Relaxed structures from a DFT study of interstitial H in amorphous InGaZnO4 of low density (5.53 g/cm³)

They can include metastable forms and reference structures, such as a clean host or a free molecule. Learned potentials proposed many of the starting structures, and made any amorphous part.

A periodic cell (Ga24HIn24O96Zn24, charge +1), relaxed in r2SCAN:
169
Lattice="13.2654 0 0 0 13.2654 0 0 0 13.2654" pbc="T T T"
O 2.928 5.598 0.04
In 7.658 1.765 0.141
O 11.412 3.052 0.191
Ga 2.826 1.693 0.276
Zn 13.159 2.222 0.747
O 5.677 3.964 0.692
Zn 10.431 9.541 0.688
O 6.736 8.713 0.84
O 3.668 8.595 1.005
O 6.317 0.434 1.091
O 7.891 5.819 1.127
O 8.753 10.753 1.051
Zn 9.946 5.979 1.249
O 4.186 11.976 1.248
O 1.924 0.404 1.313
In 10.068 12.422 1.331
Zn 3.905 4.59 1.41
In 5.101 10.009 1.416
Ga 2.337 11.838 1.396
O 3.237 2.811 1.658
Ga 7.121 4.289 1.783
O 9.43 7.815 1.816
O 12.162 12.523 1.788
O 8.228 2.822 1.863
Zn 10.268 3.052 1.87
Ga 7.579 7.49 1.874
O 11.246 9.824 2.397
Ga 5.42 13.02 2.534
O 10.254 1.258 2.592
O 10.686 4.793 2.579
Zn 3.361 7.706 2.638
O 0.162 2.165 2.676
O 4.118 5.925 2.774
O 1.441 11.029 2.757
Zn 8.058 10.752 2.879
Zn 12.722 10.899 3.018
O 6.149 11.207 2.998
In 2.318 1.629 3.082
Ga 10.192 8.643 3.293
In 12.101 0.696 3.388
O 6.617 7.372 3.435
O 9.205 12.258 3.36
O 3.912 9.861 3.498
O 3.925 0.333 3.583
O 6.705 4.532 3.611
In 8.484 0.961 3.822
Ga 5.51 5.969 3.929
O 6.459 0.553 4.016
O 2.157 7.968 4.08
O 8.714 9.379 4.081
Ga 2.024 9.876 4.134
Ga 10.998 5.562 4.184
O 11.238 7.401 4.162
Zn 0.008 3.204 4.505
O 0.076 9.749 4.61
Ga 5.212 10.598 4.551
O 12.214 12.287 4.58
O 1.886 2.802 4.678
O 8.986 2.72 4.942
Ga 8.013 4.28 4.91
Zn 7.367 8.336 4.939
O 9.308 5.638 4.994
Zn 10.255 11.819 4.977
Ga 4.953 0.442 5.144
O 12.439 4.859 5.138
O 11.94 1.923 5.154
O 4.77 6.17 5.59
In 2.831 6.965 5.718
In 12.107 8.489 5.714
O 5.878 9.367 5.715
O 2.119 10.885 5.751
O 4.903 11.964 5.797
O 9.434 0.198 5.871
Ga 10.359 1.867 5.99
O 10.864 10.306 5.967
In 0.021 11.322 6.09
O 4.467 1.845 6.193
In 2.928 3.319 6.365
O 1.983 5.181 6.443
O 7.151 4.487 6.501
O 0.323 7.277 6.525
Ga 0.155 5.473 6.589
O 7.61 7.359 6.628
Ga 9.216 6.5 6.672
In 3.632 10.796 7.146
Zn 5.817 5.702 7.199
O 10.597 7.662 7.152
O 2.994 8.411 7.224
O 7.125 1.798 7.546
O 1.414 2.413 7.516
Zn 8.524 0.403 7.606
O 12.934 9.828 7.627
Ga 5.416 2.388 7.717
O 9.74 5.093 7.723
In 6.409 8.804 7.676
In 10.065 9.605 7.72
O 9.976 2.125 7.785
O 4.516 4.069 7.773
Zn 1.084 8.573 7.764
In 8.324 3.509 7.94
O 13.013 12.45 7.925
O 8.086 9.99 7.99
O 12.911 4.859 8.285
O 2.764 12.31 8.272
In 1.212 0.546 8.37
O 4.828 9.875 8.635
O 5.553 7.046 8.678
Ga 0.676 3.442 8.915
Ga 12.649 10.984 9.077
O 4.798 1.486 9.166
In 11.031 5.629 9.198
In 3.534 7.875 9.227
O 7.954 12.873 9.256
O 10.84 10.625 9.354
Zn 10.988 2.179 9.473
Zn 3.816 4.666 9.476
O 12.943 2.034 9.607
O 7.416 4.075 9.647
O 1.496 8.556 9.616
Zn 7.962 10.887 9.623
Zn 6.27 0.458 9.739
O 2.206 3.431 9.952
Ga 3.199 12.379 10.063
O 2.723 6.14 10.246
O 2.064 0.555 10.331
O 11.723 7.261 10.291
O 10.543 3.946 10.493
O 9.11 6.282 10.547
Zn 6.366 7.369 10.524
O 5.011 12.338 10.524
Zn 3.689 2.058 10.6
O 7.028 9.247 10.648
O 10.182 0.946 10.674
In 0.541 7.057 10.716
In 5.084 10.196 10.812
O 2.999 10.719 10.843
O 0.012 10.988 10.801
Ga 8.698 4.475 10.861
O 4.49 8.189 11.104
Ga 8.72 13.237 11.146
O 4.465 3.881 11.204
Zn 10.531 10.56 11.231
Zn 0.628 1.5 11.258
O 8.69 11.387 11.344
O 0.157 5.108 11.366
Ga 1.447 10.039 11.526
O 7.033 0.697 11.638
Ga 10.303 7.228 11.584
In 2.124 4.485 11.798
O 6.392 6.072 11.947
Ga 5.99 4.236 12.129
Zn 11.764 4.521 12.205
O 1.341 8.319 12.231
O 9.78 8.877 12.191
O 3.982 1.111 12.305
O 7.786 3.615 12.278
Zn 10.868 1.506 12.378
O 12.709 0.799 12.59
In 3.259 7.487 12.613
In 7.775 9.883 12.635
O 1.432 2.652 12.707
H 6.991 6.249 12.698
O 5.826 10.815 12.74
In 5.373 12.867 12.659
O 10.875 6.091 12.885
O 11.122 11.179 12.929
O 9.324 0.489 13.13
O 1.471 11.165 13.136
In 12.927 12.087 13.06

A periodic cell (Ga24HIn24O96Zn24, charge +1), relaxed in HSE06:
169
Lattice="13.2654 0 0 0 13.2654 0 0 0 13.2654" pbc="T T T"
O 2.925 5.611 0.017
In 7.66 1.758 0.14
O 11.422 3.048 0.201
Ga 2.824 1.694 0.276
O 5.67 4 0.695
Zn 10.432 9.547 0.678
Zn 13.168 2.229 0.75
O 6.747 8.749 0.856
O 3.687 8.582 1.001
O 8.759 10.763 1.044
O 6.295 0.45 1.081
O 7.886 5.838 1.112
O 1.94 0.408 1.327
Zn 9.948 5.993 1.255
O 4.18 11.966 1.253
In 10.059 12.421 1.339
Zn 3.891 4.602 1.404
In 5.093 10.014 1.411
Ga 2.334 11.842 1.404
O 3.226 2.817 1.651
O 8.235 2.85 1.816
Ga 7.127 4.305 1.766
O 9.426 7.822 1.816
O 12.136 12.527 1.798
Zn 10.262 3.054 1.88
Ga 7.579 7.502 1.866
O 11.264 9.805 2.387
Ga 5.428 13.023 2.53
O 10.241 1.265 2.632
O 10.682 4.804 2.586
Zn 3.354 7.695 2.633
O 0.163 2.138 2.683
O 4.117 5.92 2.784
O 1.447 11.019 2.76
Zn 8.06 10.75 2.876
Zn 12.726 10.888 3.029
O 6.146 11.214 2.99
In 2.33 1.639 3.077
Ga 10.201 8.641 3.285
In 12.09 0.693 3.398
O 6.624 7.364 3.425
O 9.215 12.251 3.364
O 3.915 9.865 3.494
O 3.944 0.359 3.571
O 6.728 4.541 3.6
In 8.499 0.931 3.871
Ga 5.52 5.964 3.918
O 6.475 0.551 4.014
O 2.175 7.966 4.096
O 8.722 9.372 4.066
Ga 2.033 9.869 4.14
Ga 11.011 5.571 4.185
O 11.24 7.409 4.169
Zn 0.012 3.19 4.5
Ga 5.211 10.605 4.54
O 0.085 9.745 4.626
O 12.237 12.287 4.586
O 1.893 2.781 4.681
Ga 8.027 4.285 4.904
Zn 7.37 8.337 4.929
O 8.981 2.715 4.951
O 9.331 5.627 5.012
Zn 10.276 11.822 4.986
Ga 4.963 0.455 5.132
O 12.448 4.852 5.128
O 11.938 1.914 5.159
O 4.779 6.168 5.575
In 2.846 6.943 5.713
In 12.1 8.496 5.723
O 5.896 9.39 5.704
O 2.135 10.866 5.763
O 4.898 11.976 5.779
O 9.438 0.204 5.874
Ga 10.36 1.875 5.993
O 10.864 10.306 5.979
In 0.043 11.315 6.089
O 4.469 1.843 6.191
In 2.924 3.306 6.363
O 1.978 5.168 6.413
O 7.173 4.508 6.494
O 0.283 7.262 6.531
Ga 0.153 5.464 6.584
O 7.612 7.37 6.624
Ga 9.215 6.508 6.677
O 10.574 7.693 7.134
In 3.647 10.837 7.147
Zn 5.819 5.708 7.186
O 2.997 8.352 7.231
O 7.125 1.823 7.524
O 1.431 2.394 7.524
Zn 8.511 0.43 7.611
O 12.963 9.833 7.612
Ga 5.414 2.386 7.715
O 9.741 5.116 7.744
In 6.392 8.81 7.656
In 10.04 9.613 7.71
O 9.973 2.137 7.783
O 4.509 4.06 7.763
Zn 1.087 8.546 7.751
In 8.33 3.526 7.925
O 13.037 12.439 7.918
O 8.071 9.972 8.006
O 12.909 4.834 8.276
O 2.778 12.331 8.273
In 1.213 0.537 8.373
O 4.82 9.891 8.614
O 5.555 7.067 8.671
Ga 0.677 3.425 8.905
Ga 12.65 10.969 9.061
O 4.813 1.495 9.172
In 11.035 5.6 9.22
In 3.519 7.85 9.223
O 10.847 10.603 9.338
O 7.948 12.879 9.259
Zn 10.982 2.167 9.48
Zn 3.814 4.645 9.478
O 12.943 2.026 9.601
O 7.438 4.051 9.636
O 1.489 8.514 9.604
Zn 7.938 10.892 9.625
Zn 6.264 0.454 9.762
O 2.192 3.428 9.96
Ga 3.195 12.38 10.065
O 2.733 6.125 10.239
O 2.057 0.548 10.323
O 11.72 7.232 10.294
O 10.545 3.937 10.507
Zn 6.342 7.387 10.523
O 5 12.331 10.531
Zn 3.691 2.053 10.605
O 9.118 6.259 10.567
O 10.177 0.943 10.691
In 0.528 7.068 10.729
O 6.999 9.269 10.669
In 5.06 10.195 10.81
O 2.983 10.726 10.846
O 0.004 10.97 10.784
Ga 8.694 4.46 10.862
O 4.46 8.196 11.094
Ga 8.72 13.23 11.145
O 4.461 3.87 11.209
Zn 10.534 10.55 11.223
Zn 0.631 1.5 11.257
O 8.696 11.385 11.338
O 0.166 5.136 11.397
Ga 1.433 10.06 11.541
Ga 10.3 7.224 11.586
O 7.039 0.676 11.654
In 2.12 4.494 11.789
O 6.39 6.074 11.933
Ga 5.978 4.244 12.135
Zn 11.768 4.537 12.232
O 1.34 8.336 12.225
O 9.773 8.874 12.181
O 3.969 1.089 12.309
O 7.759 3.598 12.263
Zn 10.874 1.491 12.396
O 12.72 0.792 12.596
In 3.243 7.5 12.611
In 7.768 9.905 12.636
O 1.44 2.656 12.703
H 6.978 6.254 12.687
O 5.812 10.82 12.735
In 5.367 12.864 12.662
O 10.886 6.113 12.896
O 11.126 11.183 12.924
O 1.449 11.182 13.146
In 12.91 12.094 13.089
O 9.325 0.489 13.152

A periodic cell (Ga24HIn24O96Zn24, charge +1), relaxed in r2SCAN:
169
Lattice="13.2654 0 0 0 13.2654 0 0 0 13.2654" pbc="T T T"
In 7.633 1.737 0.1
O 11.409 3.006 0.226
O 2.965 5.641 0.217
Ga 2.801 1.607 0.295
Zn 13.157 2.174 0.713
Zn 10.424 9.485 0.742
O 6.774 8.613 0.751
O 5.628 4.128 0.897
O 8.713 10.687 1.047
O 6.24 0.395 1.059
O 3.693 8.59 1.085
In 5.212 9.958 1.23
O 8.066 5.702 1.291
Zn 10.062 5.959 1.298
O 4.171 11.843 1.288
In 10.036 12.397 1.288
O 1.941 0.325 1.378
Ga 2.317 11.77 1.356
Zn 3.827 4.494 1.592
O 3.255 2.691 1.688
O 12.166 12.532 1.706
Ga 7.618 7.4 1.818
O 8.194 2.724 1.899
Zn 10.292 3.064 1.884
Ga 7.158 4.25 1.887
O 9.466 7.818 1.853
O 11.309 9.797 2.446
Zn 3.316 7.394 2.467
Ga 5.353 12.988 2.524
O 10.259 1.255 2.566
O 10.802 4.776 2.64
O 0.184 2.136 2.664
O 1.457 10.885 2.716
Zn 7.968 10.712 2.85
O 4.045 5.756 3.027
Zn 12.724 10.978 2.978
O 5.961 11.036 3.062
In 2.314 1.551 3.152
In 12.092 0.696 3.327
Ga 10.216 8.642 3.338
O 9.047 12.28 3.256
O 6.606 7.383 3.378
O 3.932 0.269 3.669
In 8.455 1.041 3.713
O 6.751 4.528 3.709
O 6.46 0.522 3.94
Ga 5.568 5.967 4.013
O 2.377 8.048 3.985
O 8.756 9.44 4.118
Ga 1.946 9.84 4.147
Ga 11.088 5.601 4.226
O 11.341 7.462 4.206
O 11.976 12.222 4.413
Zn 0.037 3.22 4.489
O 1.932 2.891 4.629
Ga 5.275 10.777 4.788
O 9.057 2.733 4.901
Zn 7.399 8.321 4.909
Zn 10.055 11.765 4.865
Ga 8.1 4.304 4.972
O 9.386 5.675 5.007
O 0.308 9.99 4.978
O 3.415 10.506 5.027
Ga 5.04 0.529 5.186
O 12.019 1.854 5.171
O 12.519 4.879 5.174
H 0.428 0.721 5.71
O 4.9 6.304 5.681
In 2.946 7.067 5.724
O 5.948 9.374 5.71
O 9.41 0.188 5.819
In 12.175 8.591 5.777
Ga 10.383 1.824 5.953
O 10.885 10.421 6.016
O 5.195 12.158 6.045
O 1.009 13.258 5.995
O 4.605 2.01 6.148
In 12.857 11.622 6.227
In 2.991 3.39 6.331
O 2.09 5.281 6.384
O 0.41 7.348 6.489
O 7.247 4.499 6.557
Ga 0.26 5.531 6.604
O 7.709 7.389 6.622
Ga 9.302 6.506 6.705
O 10.652 7.728 7.1
In 3.717 10.733 7.115
O 2.958 8.535 7.234
Zn 5.876 5.65 7.307
O 1.528 2.497 7.493
Zn 8.53 0.401 7.572
O 7.18 1.831 7.608
O 9.852 5.097 7.728
In 6.457 8.76 7.679
In 10.043 9.598 7.728
O 12.944 9.93 7.681
O 10.034 2.087 7.755
Ga 5.489 2.492 7.753
O 4.537 4.137 7.846
Zn 1.049 8.635 7.824
O 8.077 10.026 7.946
In 8.447 3.512 8.007
In 1.165 0.509 8.128
O 2.613 12.067 8.193
O 12.716 12.542 8.177
O 13.063 4.927 8.309
O 4.875 9.841 8.631
O 5.525 7.076 8.679
Ga 0.75 3.432 8.894
O 4.825 1.552 9.163
In 3.541 7.887 9.245
Ga 12.568 11.003 9.178
O 7.966 12.864 9.23
In 11.107 5.466 9.301
Zn 11.103 2.095 9.442
O 10.785 10.52 9.414
O 13.056 1.952 9.469
O 7.265 4.191 9.473
Zn 3.845 4.649 9.591
Zn 7.98 10.895 9.593
Zn 6.278 0.466 9.672
O 1.509 8.52 9.657
O 2.212 3.461 10.017
Ga 3.148 12.315 9.956
O 2.083 0.531 10.137
O 11.772 7.206 10.308
O 2.822 6.179 10.392
O 4.978 12.338 10.421
O 10.97 3.785 10.48
O 9.265 6.164 10.531
O 10.214 0.884 10.639
Zn 3.615 2.007 10.561
Zn 6.269 7.384 10.593
O 7.037 9.229 10.607
In 5.111 10.226 10.748
In 0.564 7.018 10.775
O 3 10.707 10.851
O 13.23 10.928 10.888
Ga 8.024 4.881 10.952
Ga 8.735 13.213 11.11
Zn 0.668 1.449 11.154
O 4.498 8.246 11.162
Zn 10.507 10.475 11.276
O 8.691 11.36 11.332
O 4.327 3.845 11.409
Ga 1.456 10.01 11.535
O 7.029 0.64 11.6
O 0.265 5.151 11.579
Ga 10.381 7.16 11.612
O 6.579 5.901 11.682
In 2.184 4.451 11.934
Zn 11.783 4.46 12.182
O 9.792 8.796 12.22
O 3.889 1.004 12.27
Zn 10.864 1.542 12.315
O 7.552 3.543 12.263
Ga 5.816 4.341 12.346
O 1.358 8.317 12.283
O 12.723 0.785 12.497
In 3.25 7.471 12.608
In 7.823 9.809 12.568
In 5.372 12.868 12.569
O 1.44 2.576 12.711
O 5.88 10.828 12.674
O 10.975 6.073 12.936
O 11.084 11.117 12.968
In 12.884 12.066 12.956
O 9.315 0.484 13.101
O 1.439 11.145 13.126

A periodic cell (Ga24HIn24O96Zn24, charge +1), relaxed in HSE06:
169
Lattice="13.2654 0 0 0 13.2654 0 0 0 13.2654" pbc="T T T"
In 7.629 1.729 0.11
O 11.418 3.007 0.236
O 2.958 5.646 0.196
Ga 2.802 1.611 0.288
Zn 13.164 2.178 0.71
Zn 10.423 9.488 0.733
O 6.784 8.647 0.765
O 5.624 4.158 0.899
O 8.717 10.699 1.038
O 6.221 0.398 1.051
O 3.712 8.569 1.067
In 5.201 9.959 1.221
O 8.059 5.723 1.282
Zn 10.06 5.977 1.302
O 4.162 11.826 1.306
In 10.026 12.396 1.286
O 1.957 0.335 1.386
Ga 2.313 11.783 1.378
Zn 3.821 4.511 1.585
O 3.246 2.703 1.674
O 12.138 12.539 1.708
Ga 7.618 7.415 1.816
O 8.189 2.741 1.878
Zn 10.286 3.071 1.888
Ga 7.162 4.264 1.872
O 9.463 7.83 1.857
O 11.328 9.781 2.43
Zn 3.282 7.4 2.463
Ga 5.356 12.985 2.522
O 10.248 1.272 2.599
O 10.794 4.791 2.643
O 0.183 2.11 2.667
O 1.46 10.886 2.731
Zn 7.971 10.72 2.847
O 4.049 5.775 3.016
Zn 12.718 10.981 2.982
In 2.326 1.57 3.138
O 5.955 11.036 3.06
In 12.074 0.696 3.333
Ga 10.226 8.649 3.331
O 9.057 12.285 3.251
O 6.616 7.391 3.376
O 3.942 0.292 3.655
In 8.461 1.031 3.742
O 6.766 4.552 3.698
O 6.468 0.523 3.934
Ga 5.571 5.98 3.995
O 2.376 8.054 3.999
O 8.772 9.45 4.107
Ga 11.099 5.612 4.224
O 11.34 7.473 4.214
Ga 1.939 9.842 4.165
O 11.989 12.228 4.42
Zn 0.035 3.211 4.474
O 1.933 2.876 4.628
Ga 5.269 10.784 4.785
O 9.042 2.737 4.907
Zn 7.407 8.341 4.904
Zn 10.068 11.778 4.871
Ga 8.106 4.319 4.964
O 9.41 5.667 5.025
O 0.299 9.983 4.985
O 3.415 10.492 5.046
Ga 5.043 0.538 5.173
O 12.009 1.854 5.167
O 12.532 4.88 5.155
H 0.435 0.697 5.714
O 4.896 6.312 5.658
In 2.95 7.06 5.72
O 5.963 9.398 5.711
O 9.406 0.202 5.812
In 12.173 8.589 5.787
Ga 10.377 1.837 5.95
O 10.894 10.431 6.034
O 5.183 12.167 6.027
O 1.002 13.235 6.013
O 4.599 2.01 6.142
In 12.857 11.609 6.234
In 2.984 3.377 6.325
O 2.095 5.273 6.358
O 0.395 7.333 6.481
O 7.271 4.544 6.553
Ga 0.266 5.521 6.591
O 7.724 7.417 6.615
Ga 9.303 6.516 6.709
O 10.643 7.752 7.091
In 3.729 10.729 7.119
O 2.974 8.507 7.238
Zn 5.853 5.653 7.284
O 1.555 2.469 7.497
Zn 8.511 0.431 7.568
O 7.177 1.861 7.554
O 10.028 2.108 7.747
Ga 5.483 2.484 7.747
In 6.455 8.766 7.667
In 10.04 9.607 7.728
O 12.969 9.922 7.679
O 4.536 4.129 7.837
O 9.841 5.125 7.759
Zn 1.056 8.607 7.814
In 8.444 3.529 7.984
O 8.082 10.004 7.971
In 1.17 0.489 8.129
O 2.632 12.057 8.192
O 12.737 12.515 8.182
O 13.061 4.894 8.281
O 4.885 9.85 8.625
O 5.533 7.091 8.667
Ga 0.751 3.409 8.875
O 4.837 1.555 9.165
In 3.539 7.855 9.244
Ga 12.584 10.979 9.179
O 7.958 12.877 9.229
In 11.114 5.446 9.312
O 13.063 1.929 9.446
Zn 11.105 2.09 9.441
O 10.806 10.493 9.41
O 7.292 4.114 9.494
Zn 3.848 4.624 9.596
O 1.512 8.447 9.636
Zn 7.959 10.907 9.595
Zn 6.269 0.46 9.695
O 2.196 3.457 10.016
Ga 3.149 12.304 9.954
O 2.086 0.517 10.127
O 11.761 7.182 10.315
O 2.863 6.161 10.403
O 4.972 12.323 10.428
O 11.044 3.781 10.487
O 10.197 0.904 10.65
Zn 3.61 1.992 10.562
O 9.267 6.118 10.563
Zn 6.259 7.39 10.592
O 7.019 9.245 10.632
In 5.094 10.217 10.748
In 0.543 7.038 10.801
O 2.989 10.707 10.861
O 13.234 10.915 10.893
Ga 8.005 4.856 10.959
Zn 0.669 1.444 11.143
Ga 8.732 13.217 11.108
O 4.483 8.248 11.151
Zn 10.499 10.464 11.271
O 8.693 11.367 11.326
O 4.314 3.815 11.42
O 7.032 0.627 11.616
O 0.287 5.191 11.618
O 6.551 5.876 11.649
Ga 10.367 7.149 11.615
Ga 1.456 10.041 11.584
In 2.185 4.455 11.921
Zn 11.799 4.479 12.204
O 9.777 8.79 12.211
O 3.88 0.978 12.274
Zn 10.866 1.54 12.328
O 7.529 3.531 12.281
Ga 5.799 4.33 12.348
O 1.37 8.334 12.279
O 12.728 0.777 12.492
In 3.247 7.465 12.593
In 7.817 9.83 12.57
In 5.372 12.866 12.568
O 1.445 2.575 12.701
O 5.862 10.832 12.674
O 10.985 6.094 12.946
O 11.082 11.121 12.961
In 12.863 12.074 12.969
O 9.313 0.49 13.118
O 1.415 11.167 13.154

A periodic cell (Ga24HIn24O96Zn24, charge +1), relaxed in r2SCAN:
169
Lattice="13.2654 0 0 0 13.2654 0 0 0 13.2654" pbc="T T T"
O 2.856 5.635 0.049
In 7.612 1.803 0.09
O 11.397 3.062 0.166
Ga 2.822 1.705 0.27
Zn 13.151 2.239 0.728
O 5.62 4.085 0.72
Zn 10.437 9.556 0.674
O 6.737 8.723 0.882
O 8.753 10.759 1.04
O 6.303 0.446 1.077
O 3.584 8.681 1.116
O 7.969 5.77 1.246
Zn 9.961 5.98 1.244
O 1.931 0.4 1.302
O 4.186 11.968 1.251
In 10.053 12.44 1.306
Zn 3.833 4.639 1.446
In 5.114 10.014 1.432
Ga 2.331 11.825 1.378
O 3.225 2.826 1.656
O 8.196 2.814 1.828
Zn 10.244 3.066 1.849
Ga 7.09 4.289 1.8
O 9.443 7.835 1.788
O 12.15 12.531 1.772
Ga 7.584 7.456 1.853
O 11.268 9.823 2.378
O 10.754 4.79 2.549
Ga 5.415 13.026 2.525
O 10.241 1.27 2.565
O 0.157 2.168 2.655
O 4.099 5.957 2.824
Zn 3.415 7.768 2.763
O 1.455 11.044 2.776
Zn 8.064 10.746 2.868
Zn 12.73 10.911 3.004
O 6.151 11.211 3.009
In 2.312 1.616 3.067
Ga 10.209 8.645 3.273
O 9.205 12.264 3.346
In 12.089 0.703 3.365
O 6.63 7.362 3.436
O 3.917 9.846 3.55
O 3.921 0.327 3.583
O 6.673 4.501 3.633
In 8.474 0.962 3.794
O 6.453 0.552 4.01
Ga 5.521 5.969 3.952
O 8.745 9.394 4.085
Ga 11.023 5.567 4.156
O 11.251 7.408 4.161
O 2.148 7.982 4.165
Ga 2.02 9.891 4.167
Zn 0.007 3.203 4.474
O 0.073 9.761 4.607
Ga 5.224 10.608 4.57
O 12.215 12.297 4.562
O 1.881 2.784 4.668
O 8.979 2.712 4.923
Ga 8.018 4.28 4.894
Zn 7.384 8.347 4.921
O 9.334 5.621 4.972
Zn 10.256 11.818 4.96
Ga 4.951 0.43 5.142
O 11.928 1.934 5.127
O 12.467 4.871 5.112
O 4.809 6.19 5.625
In 12.136 8.484 5.721
O 5.894 9.369 5.721
In 2.873 6.97 5.772
O 2.113 10.865 5.799
O 4.901 11.961 5.819
O 9.43 0.194 5.869
Ga 10.352 1.861 5.971
O 10.902 10.334 5.981
In 13.263 11.324 6.088
O 4.47 1.823 6.201
In 2.936 3.294 6.348
O 2.013 5.165 6.419
O 7.173 4.502 6.488
Ga 0.197 5.475 6.55
Ga 9.242 6.512 6.634
O 0.333 7.28 6.588
O 7.653 7.386 6.611
O 10.619 7.672 7.131
Zn 5.845 5.69 7.234
In 3.643 10.765 7.18
O 3.019 8.372 7.317
O 1.429 2.37 7.503
Zn 8.508 0.387 7.594
O 7.132 1.801 7.55
O 12.96 9.83 7.643
Ga 5.417 2.369 7.726
O 9.736 5.121 7.722
In 6.409 8.798 7.673
In 10.058 9.61 7.701
O 9.984 2.147 7.766
O 4.525 4.048 7.766
Zn 1.115 8.587 7.824
In 8.332 3.514 7.919
O 13.004 12.469 7.911
O 8.086 9.98 8.003
O 12.943 4.817 8.232
O 2.784 12.277 8.305
In 1.253 0.506 8.367
O 5.664 7.043 8.705
O 4.838 9.843 8.676
Ga 0.691 3.401 8.89
In 11.131 5.575 9.106
Ga 12.629 11.008 9.061
O 4.794 1.471 9.176
O 7.943 12.859 9.246
In 3.596 7.81 9.309
O 10.827 10.633 9.339
Zn 10.976 2.177 9.454
Zn 3.802 4.612 9.462
O 12.914 2.053 9.616
O 7.387 4.188 9.566
Zn 7.931 10.869 9.639
Zn 6.244 0.403 9.732
O 1.492 8.586 9.697
O 2.19 3.379 9.953
O 2.651 6.079 10.124
Ga 3.208 12.348 10.102
O 2.058 0.527 10.339
Zn 7.028 7.189 10.296
O 11.637 7.213 10.252
O 10.467 4.033 10.466
O 5.023 12.278 10.539
Zn 3.695 2.042 10.619
O 8.838 6.399 10.622
O 10.133 0.995 10.665
In 0.489 7.056 10.7
O 7.039 9.194 10.653
Ga 8.631 4.507 10.838
O 13.259 11.036 10.781
In 5.072 10.087 10.863
O 2.994 10.7 10.886
Ga 8.698 13.241 11.141
Zn 0.633 1.51 11.248
Zn 10.513 10.586 11.216
O 4.387 3.882 11.251
O 0.134 5.109 11.339
O 4.308 8.159 11.267
O 8.665 11.392 11.35
Ga 10.226 7.233 11.548
Ga 1.398 10.021 11.461
O 7.01 0.704 11.62
O 6.124 6.202 11.747
H 5.308 6.744 11.718
In 2.13 4.499 11.77
O 7.672 3.698 12.238
Ga 5.901 4.4 12.17
Zn 11.744 4.527 12.186
O 9.782 8.895 12.168
O 3.97 1.08 12.31
O 1.131 8.348 12.273
Zn 10.857 1.501 12.372
O 12.699 0.809 12.575
In 7.772 9.85 12.64
O 1.429 2.667 12.7
O 5.83 10.787 12.749
In 5.369 12.839 12.655
O 10.786 6.068 12.816
In 3.015 7.599 12.786
O 11.108 11.206 12.911
In 12.926 12.095 13.045
O 9.292 0.513 13.112
O 1.454 11.147 13.129
